Relaxed surfaces of KSe2Pd4F4 (P-42m)

Miller indices refer to the conventional cell with roughly a = 4.7 Å, c = 9.2 Å. A slab's termination, or an adsorbate's site, needn't be the most stable one. Unless it was free, the lattice is the bulk crystal's, which may come from another functional.

A (001) slab with O added as an adsorbate (8 F, 2 K, 1 O, 8 Pd and 4 Se atoms), relaxed in RPBE with the first 13 atoms held:
23
Lattice="6.8496 0 0 0 6.8496 0 0 0 25.4032" pbc="T T F"
K 0 0 7.018
F 1.626 1.685 8.345
F 5.223 1.685 8.345
F 1.626 5.165 8.345
F 5.223 5.165 8.345
Pd 0 1.803 9.827
Pd 3.425 1.756 9.762
Pd 0 5.047 9.827
Pd 3.425 5.093 9.762
Se 1.72 1.705 11.452
Se 5.13 1.705 11.452
Se 1.72 5.145 11.452
Se 5.13 5.145 11.452
Pd 1.538 3.426 13.069
Pd 5.311 3.426 13.069
Pd 1.544 0 13.198
Pd 5.306 0 13.198
O 3.425 0 13.806
F 1.537 1.941 14.571
F 5.313 1.941 14.571
F 1.515 4.918 14.568
F 5.335 4.918 14.568
K 3.425 3.42 15.841

A (001) slab with O2H added as an adsorbate (8 F, 1 H, 2 K, 2 O, 8 Pd and 4 Se atoms), relaxed in RPBE with the first 13 atoms held:
25
Lattice="6.8496 0 0 0 6.8496 0 0 0 25.4032" pbc="T T F"
K 0 0 7.018
F 1.626 1.685 8.345
F 5.223 1.685 8.345
F 1.626 5.165 8.345
F 5.223 5.165 8.345
Pd 0 1.803 9.827
Pd 3.425 1.756 9.762
Pd 0 5.047 9.827
Pd 3.425 5.093 9.762
Se 1.72 1.705 11.452
Se 5.13 1.705 11.452
Se 1.72 5.145 11.452
Se 5.13 5.145 11.452
Pd 1.489 3.412 13.07
Pd 5.23 3.46 13.118
Pd 1.418 0.011 13.152
Pd 5.51 0.035 13.153
O 3.513 0.161 13.944
F 1.055 1.783 14.432
F 5.577 5.169 14.48
F 1.521 4.937 14.555
F 4.749 2.595 15.09
O 3.6 0.434 15.339
H 4.009 1.381 15.311
K 3.567 4.677 16.094

A (001) slab with O2H added as an adsorbate (8 F, 1 H, 2 K, 2 O, 8 Pd and 4 Se atoms), relaxed in RPBE with the first 13 atoms held:
25
Lattice="6.8496 0 0 0 6.8496 0 0 0 25.4032" pbc="T T F"
K 0 0 7.018
F 1.626 1.685 8.345
F 5.223 1.685 8.345
F 1.626 5.165 8.345
F 5.223 5.165 8.345
Pd 0 1.803 9.827
Pd 3.425 1.756 9.762
Pd 0 5.047 9.827
Pd 3.425 5.093 9.762
Se 1.72 1.705 11.452
Se 5.13 1.705 11.452
Se 1.72 5.145 11.452
Se 5.13 5.145 11.452
Pd 1.747 3.39 13.108
Pd 5.002 3.429 13.068
Pd 2.059 6.836 13.169
Pd 4.859 6.836 13.187
O 0.049 6.767 13.946
F 2.114 1.741 14.512
F 4.61 4.97 14.538
F 4.957 1.936 14.57
F 1.594 4.503 14.951
H 0.532 5.623 15.332
O 0.114 6.541 15.34
K 3.452 3.224 16.188

A (001) slab with O2H added as an adsorbate (8 F, 1 H, 2 K, 2 O, 8 Pd and 4 Se atoms), relaxed in RPBE with the first 13 atoms held:
25
Lattice="6.8496 0 0 0 6.8496 0 0 0 25.4032" pbc="T T F"
K 0 0 7.018
F 1.626 1.685 8.345
F 5.223 1.685 8.345
F 1.626 5.165 8.345
F 5.223 5.165 8.345
Pd 0 1.803 9.827
Pd 3.425 1.756 9.762
Pd 0 5.047 9.827
Pd 3.425 5.093 9.762
Se 1.72 1.705 11.452
Se 5.13 1.705 11.452
Se 1.72 5.145 11.452
Se 5.13 5.145 11.452
Pd 5.104 3.43 13.094
Pd 1.741 3.451 13.13
Pd 1.66 6.825 13.116
Pd 5.161 6.844 13.091
F 1.753 1.699 14.503
F 5.079 1.693 14.499
O 1.443 5.18 14.49
F 5.066 5.153 14.455
O 2.074 5.35 15.686
K 3.381 0.996 16.419
H 2.305 4.141 16.527
F 2.542 3.433 17.197

A (001) slab (8 F, 2 K, 8 Pd and 4 Se atoms), relaxed in RPBE with the first 13 atoms held:
22
Lattice="6.8496 0 0 0 6.8496 0 0 0 25.4032" pbc="T T F"
K 0 0 7.018
F 1.626 1.685 8.345
F 5.223 1.685 8.345
F 1.626 5.165 8.345
F 5.223 5.165 8.345
Pd 0 1.803 9.827
Pd 3.425 1.756 9.762
Pd 0 5.047 9.827
Pd 3.425 5.093 9.762
Se 1.72 1.705 11.452
Se 5.13 1.705 11.452
Se 1.72 5.145 11.452
Se 5.13 5.145 11.452
Pd 5.21 0 13.14
Pd 1.611 3.424 13.075
Pd 5.242 3.424 13.075
Pd 1.642 6.849 13.14
F 1.733 1.796 14.557
F 5.129 1.798 14.559
F 1.733 5.046 14.559
F 5.127 5.048 14.558
K 3.431 3.428 15.878
